Relaxed surfaces of Ti2Nb4N3FCl5 (Cm)

Miller indices refer to the conventional cell with roughly a = 17.5 Å, b = 3.3 Å, c = 8.6 Å, beta = 90.3°. A slab's termination, or an adsorbate's site, needn't be the most stable one. Unless it was free, the lattice is the bulk crystal's, which may come from another functional.

A (001) slab (10 Cl, 2 F, 6 N, 8 Nb and 4 Ti atoms, net moment 1 μB), relaxed in r2SCAN+D4 with the first 12 atoms held:
30
Lattice="3.3204 0 0 1.6602 8.5222 0 0 0 29.035" pbc="T T F"
Nb 1.66 1.125 11.119
Nb 3.32 4.182 11.219
Ti 1.66 6.812 11.229
F 3.32 7.798 12.324
Cl 3.32 2.083 12.904
Cl 1.66 5.157 13.035
Cl 1.66 1.266 16
Cl 3.32 4.12 16.115
Cl 1.66 6.978 16.078
Ti 3.32 8.003 17.735
Nb 3.32 2.141 17.82
Nb 1.66 5.134 17.874
Cl 1.66 1.19 7.383
Cl 3.32 4.044 7.503
Cl 1.66 6.897 7.467
Ti 3.32 7.924 9.123
Nb 3.32 2.062 9.207
Nb 1.66 5.055 9.263
N 3.32 0.066 10.168
N 1.66 3.113 10.229
N 3.32 6.141 10.175
N 3.32 0.145 18.779
N 1.66 3.194 18.844
N 3.32 6.219 18.783
Nb 1.66 1.205 19.731
Nb 3.32 4.264 19.835
Ti 1.66 6.89 19.838
F 3.32 7.874 20.929
Cl 3.32 2.158 21.519
Cl 1.66 5.243 21.656
